Relaxed surfaces of Y3Te2 (R-3m)

Miller indices refer to the conventional cell with roughly a = 4.2 Å, c = 31.5 Å. A slab's termination, or an adsorbate's site, needn't be the most stable one. Unless it was free, the lattice is the bulk crystal's, which may come from another functional.

A (01-15) slab (16 Te and 24 Y atoms, net moment 4.4 μB), relaxed in r2SCAN:
40
Lattice="4.1242 0 0 0 24.2648 0 0 0 24.9403" pbc="T T F"
Te 0 4.028 7.325
Te 2.062 16.161 7.325
Te 2.062 11.686 7.608
Te 0 23.818 7.608
Y 2.062 1.853 7.932
Y 2.062 6.296 7.942
Y 0 13.985 7.932
Y 0 18.428 7.942
Y 0 9.32 8.244
Y 2.062 21.452 8.244
Y 0 4.652 10.538
Y 2.062 16.784 10.538
Y 0 0.079 10.733
Y 2.062 12.211 10.733
Te 2.062 2.341 10.839
Te 0 14.474 10.839
Y 2.062 7.62 11.041
Y 0 19.752 11.041
Te 0 9.979 11.161
Te 2.062 22.111 11.161
Te 0 0.401 13.779
Te 2.062 12.534 13.779
Y 2.062 2.76 13.899
Y 0 14.892 13.899
Te 2.062 8.039 14.101
Te 0 20.171 14.101
Y 0 10.301 14.207
Y 2.062 22.434 14.207
Y 0 5.728 14.403
Y 2.062 17.861 14.403
Y 0 1.06 16.697
Y 2.062 13.192 16.697
Y 2.062 4.084 16.999
Y 2.062 8.527 17.008
Y 0 16.217 16.999
Y 0 20.659 17.008
Te 0 10.826 17.332
Te 2.062 22.959 17.332
Te 0 6.352 17.615
Te 2.062 18.484 17.615

A (01-15) slab with Te2Y beyond the crystal's formula (28 Te and 40 Y atoms, net moment 15 μB), relaxed in r2SCAN:
68
Lattice="4.1242 0 0 0 48.5296 0 0 0 27.9438" pbc="T T F"
Te 2.062 36.68 7.221
Te 2.062 41.06 7.742
Y 0 38.907 7.84
Y 0 34.598 8.051
Te 2.062 2.299 10.298
Te 0 14.337 10.345
Te 2.062 26.368 10.355
Y 2.062 36.387 10.471
Te 2.062 46.36 10.713
Te 0 9.86 10.769
Te 2.062 21.902 10.819
Te 0 38.706 10.77
Y 2.062 41.07 10.806
Y 0 0.107 10.85
Y 2.062 12.144 10.91
Y 0 4.534 11.003
Y 2.062 16.579 11.048
Y 0 24.184 10.975
Y 0 28.657 10.984
Te 0 34.036 10.978
Y 0 44.056 11.216
Y 2.062 7.527 11.289
Y 0 19.572 11.346
Y 2.062 31.655 11.381
Y 2.062 2.923 13.627
Y 2.062 27.036 13.593
Te 2.062 36.884 13.599
Te 0 0.551 13.71
Y 0 14.98 13.664
Te 2.062 12.618 13.766
Te 0 24.696 13.828
Y 0 39.33 13.834
Y 2.062 46.836 13.926
Y 0 10.38 13.972
Y 2.062 22.453 14.018
Y 0 34.645 13.972
Y 0 29.96 14.109
Te 0 44.594 14.116
Te 2.062 8.142 14.178
Te 0 20.209 14.233
Y 0 5.78 14.28
Y 2.062 17.837 14.317
Te 2.062 32.406 14.345
Y 2.062 42.253 14.351
Y 0 1.188 16.598
Y 2.062 37.635 16.563
Y 2.062 13.233 16.654
Y 0 25.233 16.727
Y 2.062 4.181 16.896
Y 0 16.226 16.94
Y 2.062 8.616 17.034
Te 0 35.253 16.966
Y 0 40.632 16.96
Y 0 45.106 16.969
Y 0 20.653 17.094
Y 2.062 28.219 17.138
Te 2.062 47.387 17.125
Te 0 10.9 17.175
Te 2.062 22.929 17.231
Te 0 30.584 17.174
Y 2.062 32.903 17.473
Te 0 6.423 17.599
Te 2.062 18.461 17.646
Te 2.062 42.922 17.589
Y 0 34.692 19.893
Y 0 30.382 20.103
Te 2.062 28.23 20.202
Te 2.062 32.61 20.723

A (01-15) slab with Te2Y beyond the crystal's formula (16 Te and 22 Y atoms, net moment 2.8 μB), relaxed in r2SCAN:
38
Lattice="4.1242 0 0 0 24.2648 0 0 0 24.9403" pbc="T T F"
Te 0 3.958 7.296
Te 2.062 16.297 7.293
Te 0 23.781 7.582
Te 2.062 11.93 7.712
Y 0 14.076 7.787
Y 2.062 1.802 7.905
Y 0 18.49 7.984
Y 2.062 6.005 8.118
Y 2.062 21.472 8.267
Y 0 4.598 10.628
Y 2.062 16.803 10.622
Y 0 0.061 10.705
Te 0 14.419 10.698
Te 2.062 2.285 10.822
Y 2.062 12.106 10.79
Te 0 9.869 11.032
Y 0 19.764 11.087
Te 2.062 22.116 11.184
Y 2.062 7.508 11.27
Y 0 15.005 13.67
Te 0 0.396 13.756
Y 2.062 2.749 13.853
Te 2.062 12.643 13.908
Te 0 20.227 14.119
Te 2.062 8.093 14.243
Y 0 10.406 14.15
Y 2.062 22.451 14.235
Y 0 5.71 14.318
Y 2.062 17.915 14.312
Y 0 1.04 16.673
Y 0 16.507 16.822
Y 2.062 4.022 16.957
Y 0 20.711 17.035
Y 2.062 8.436 17.153
Te 0 10.583 17.228
Te 2.062 22.996 17.358
Te 0 6.215 17.648
Te 2.062 18.554 17.644
